Relaxed structures: P41212 TeO2(100) on P42/mnm MgF2(100)

2 cells of TeO2(100) on 5 of MgF2(100), with [010] along [010]; the film is strained by −0.4% and −4.0% in the plane and +3.1% along its normal. The learned potential PET-MAD placed the film on the substrate, for up to three pairs of terminations. DFT then relaxed up to 6 Å on each side of the interface, with the rest of the substrate held and the rest of the film rigid, and the same atoms of each slab alone.

The interface (80 F, 40 Mg, 64 O and 32 Te atoms), relaxed in r2SCAN+rVV10:
216
Lattice="0 4.5863 0 -15.1333 0 0 0 0 53.76" pbc="T T F"
F -12.108 1.638 7.047
F -9.081 1.638 7.047
F -6.054 1.638 7.047
F -3.028 1.638 7.047
F -0.001 1.638 7.047
Mg -13.621 2.237 8.029
Mg -10.594 2.237 8.029
Mg -7.567 2.237 8.029
Mg -4.541 2.237 8.029
Mg -1.514 2.237 8.029
F -12.107 3.308 8.876
F -9.08 3.308 8.876
F -6.054 3.308 8.876
F -3.027 3.308 8.876
F 0 3.308 8.876
F -13.621 0.953 9.489
F -10.594 0.953 9.489
F -7.567 0.953 9.489
F -4.541 0.953 9.489
F -1.514 0.953 9.489
Mg -12.107 0.003 10.367
Mg -9.081 0.003 10.367
Mg -6.054 0.003 10.367
Mg -3.027 0.003 10.367
Mg -0.001 0.003 10.367
F -13.62 3.659 11.255
F -10.594 3.659 11.255
F -7.567 3.659 11.255
F -4.54 3.659 11.255
F -1.514 3.659 11.255
F -12.107 1.375 11.776
F -9.08 1.375 11.776
F -6.053 1.375 11.776
F -3.027 1.375 11.776
F 0 1.375 11.776
Mg -13.62 2.293 12.676
Mg -10.593 2.293 12.676
Mg -7.567 2.293 12.676
Mg -4.54 2.293 12.676
Mg -1.513 2.293 12.676
F -12.107 3.198 13.581
F -9.08 3.198 13.581
F -6.053 3.198 13.581
F -3.027 3.198 13.581
F 0 3.198 13.581
F -13.62 0.905 14.065
F -10.593 0.905 14.065
F -7.567 0.905 14.065
F -4.54 0.905 14.065
F -1.513 0.905 14.065
Mg -12.107 0 14.97
Mg -9.08 0 14.97
Mg -6.053 0 14.97
Mg -3.027 0 14.97
Mg 0 0 14.97
F -13.62 3.682 15.874
F -10.593 3.682 15.874
F -7.567 3.682 15.874
F -4.54 3.682 15.874
F -1.513 3.682 15.874
F -12.107 1.388 16.358
F -9.08 1.388 16.358
F -6.053 1.388 16.358
F -3.027 1.388 16.358
F 0 1.388 16.358
Mg -13.62 2.293 17.263
Mg -10.593 2.293 17.263
Mg -7.567 2.293 17.263
Mg -4.54 2.293 17.263
Mg -1.513 2.293 17.263
F -12.107 3.198 18.168
F -9.08 3.198 18.168
F -6.053 3.198 18.168
F -3.027 3.198 18.168
F 0 3.198 18.168
F -13.62 0.905 18.651
F -10.593 0.905 18.651
F -7.567 0.905 18.651
F -4.54 0.905 18.651
F -1.513 0.905 18.651
Mg -12.107 0 19.556
Mg -9.08 0 19.556
Mg -6.053 0 19.556
Mg -3.027 0 19.556
Mg 0 0 19.556
F -13.617 3.655 20.439
F -7.569 3.658 20.44
F -4.543 3.656 20.436
F -1.511 3.655 20.443
F -10.595 3.66 20.455
F -0.007 1.348 21.005
F -12.1 1.361 20.996
F -9.089 1.359 21.002
F -6.056 1.353 20.997
F -3.023 1.359 20.992
Mg -13.616 2.296 21.865
Mg -10.598 2.312 21.901
Mg -7.573 2.304 21.868
Mg -4.537 2.306 21.869
Mg -1.52 2.309 21.889
F -15.115 3.271 22.702
F -12.129 3.271 22.742
F -9.071 3.28 22.727
F -6.061 3.274 22.704
F -3.038 3.289 22.7
F -13.616 1.032 23.38
F -10.605 1.044 23.411
F -4.525 1.044 23.373
F -1.531 1.048 23.411
F -7.574 1.052 23.388
Mg -12.111 4.522 24.243
Mg -9.098 4.542 24.213
Mg -3.034 4.502 24.232
Mg -6.03 4.56 24.153
Mg -0.019 4.554 24.155
F -1.493 3.699 24.995
F -10.591 3.776 25.078
F -4.57 3.839 25.1
F -7.536 3.899 25.116
F -13.672 3.947 25.197
Te -15.084 2.868 27.519
Te -7.737 2.721 27.558
O -0.731 4.558 27.601
O -8.829 4.221 27.677
O -6.134 3.402 28.195
O -3.43 1.067 28.409
O -13.48 3.25 28.374
O -11.041 1.124 28.595
O -0.855 2.212 29.075
O -8.243 1.86 29.187
Te -1.996 0.618 29.414
Te -9.643 0.478 29.563
Te -13.109 0.302 29.77
Te -5.575 0.262 29.759
O -4.204 3.666 30.26
O -11.714 3.758 30.352
O -14.55 4.22 30.835
O -7.01 4.167 30.796
O -2.406 1.805 31.031
O -9.94 1.871 31.075
O -5.188 1.378 31.502
O -12.748 1.45 31.489
Te -3.811 2.565 32.033
Te -11.362 2.594 32.083
Te -7.567 2.735 32.24
Te -15.129 2.765 32.221
O -8.958 3.947 32.698
O -1.411 3.938 32.69
O -13.715 3.316 33.354
O -6.149 3.316 33.354
O -10.92 1.129 33.488
O -3.353 1.129 33.488
O -8.086 1.623 33.994
O -0.519 1.623 33.994
Te -9.468 0.415 34.466
Te -1.901 0.415 34.466
Te -13.255 0.288 34.745
Te -5.689 0.288 34.745
O -11.848 3.663 35.195
O -4.282 3.663 35.195
O -14.694 4.285 35.815
O -7.127 4.285 35.815
O -9.922 1.886 35.946
O -2.355 1.886 35.946
O -12.759 1.392 36.456
O -5.192 1.392 36.456
Te -11.374 2.593 36.929
Te -3.807 2.593 36.929
Te -7.584 2.722 37.207
Te -0.018 2.722 37.207
O -8.99 3.939 37.653
O -1.424 3.939 37.653
O -13.715 3.316 38.279
O -6.149 3.316 38.279
O -10.92 1.129 38.414
O -3.353 1.129 38.414
O -8.086 1.623 38.919
O -0.519 1.623 38.919
Te -9.468 0.415 39.392
Te -1.901 0.415 39.392
Te -13.255 0.288 39.67
Te -5.689 0.288 39.67
O -11.848 3.663 40.12
O -4.282 3.663 40.12
O -14.694 4.285 40.741
O -7.127 4.285 40.741
O -9.922 1.886 40.872
O -2.355 1.886 40.872
O -12.757 1.358 41.428
O -5.19 1.358 41.428
Te -11.356 2.543 41.92
Te -3.789 2.543 41.92
Te -7.588 2.748 42.118
Te -0.021 2.748 42.118
O -8.986 3.926 42.644
O -1.42 3.926 42.644
O -13.733 3.443 43.149
O -6.166 3.443 43.149
O -10.845 1.135 43.381
O -3.278 1.135 43.381
O -8.02 1.624 43.87
O -0.453 1.624 43.87
Te -9.386 0.42 44.401
Te -1.819 0.42 44.401
Te -13.453 0.253 44.687
Te -5.886 0.253 44.687
O -12.052 3.438 45.058
O -4.485 3.438 45.058
O -14.881 4.204 45.624
O -7.314 4.204 45.624
O -9.899 1.884 45.97
O -2.333 1.884 45.97
O -12.616 1.069 46.555
O -5.049 1.069 46.555
Te -11.493 2.56 46.666
Te -3.926 2.56 46.666

The strained slab of P41212 TeO2(100) alone (64 O and 32 Te atoms), relaxed in r2SCAN+rVV10:
96
Lattice="0 4.5863 0 -15.1333 0 0 0 0 33.6" pbc="T T F"
Te -7.709 2.754 7.234
Te -0.141 2.754 7.234
O -8.815 4.244 7.36
O -1.246 4.245 7.359
O -13.687 3.407 7.92
O -6.122 3.408 7.919
O -11.059 1.104 8.306
O -3.492 1.104 8.304
O -8.256 1.871 8.838
O -0.69 1.872 8.839
Te -9.634 0.475 9.234
Te -2.067 0.476 9.233
Te -13.131 0.291 9.5
Te -5.564 0.29 9.5
O -11.792 3.649 10.001
O -4.226 3.649 10
O -14.576 4.178 10.535
O -7.01 4.178 10.534
O -9.924 1.85 10.774
O -2.357 1.849 10.774
O -12.719 1.357 11.243
O -5.152 1.356 11.243
Te -11.354 2.562 11.774
Te -3.787 2.562 11.774
Te -15.12 2.742 11.958
Te -7.553 2.741 11.958
O -8.957 3.933 12.422
O -1.391 3.933 12.422
O -13.699 3.31 13.079
O -6.133 3.31 13.079
O -10.904 1.123 13.213
O -3.337 1.123 13.213
O -8.07 1.617 13.719
O -0.503 1.617 13.719
Te -9.452 0.409 14.191
Te -1.885 0.409 14.191
Te -13.239 0.282 14.47
Te -5.673 0.282 14.47
O -11.832 3.657 14.92
O -4.266 3.657 14.92
O -14.678 4.279 15.54
O -7.111 4.279 15.54
O -9.906 1.88 15.671
O -2.339 1.88 15.671
O -12.743 1.386 16.181
O -5.176 1.386 16.181
Te -11.358 2.587 16.654
Te -3.791 2.587 16.654
Te -7.568 2.716 16.932
Te -0.001 2.716 16.932
O -8.974 3.933 17.378
O -1.408 3.933 17.378
O -13.699 3.31 18.004
O -6.133 3.31 18.004
O -10.904 1.123 18.138
O -3.337 1.123 18.138
O -8.07 1.617 18.644
O -0.503 1.617 18.644
Te -9.452 0.409 19.116
Te -1.885 0.409 19.116
Te -13.239 0.282 19.395
Te -5.673 0.282 19.395
O -11.832 3.657 19.845
O -4.266 3.657 19.845
O -14.678 4.279 20.465
O -7.111 4.279 20.465
O -9.906 1.88 20.596
O -2.339 1.88 20.596
O -12.741 1.352 21.153
O -5.174 1.352 21.153
Te -11.34 2.537 21.645
Te -3.773 2.537 21.645
Te -7.572 2.742 21.843
Te -0.005 2.742 21.843
O -8.97 3.92 22.369
O -1.404 3.92 22.369
O -13.717 3.437 22.874
O -6.15 3.437 22.874
O -10.829 1.129 23.106
O -3.262 1.129 23.106
O -8.004 1.618 23.595
O -0.437 1.618 23.595
Te -9.37 0.414 24.125
Te -1.803 0.414 24.125
Te -13.437 0.247 24.412
Te -5.87 0.247 24.412
O -12.036 3.433 24.783
O -4.469 3.433 24.783
O -14.865 4.198 25.349
O -7.298 4.198 25.349
O -9.883 1.879 25.695
O -2.317 1.879 25.695
O -12.6 1.063 26.28
O -5.033 1.063 26.28
Te -11.477 2.554 26.39
Te -3.91 2.554 26.39
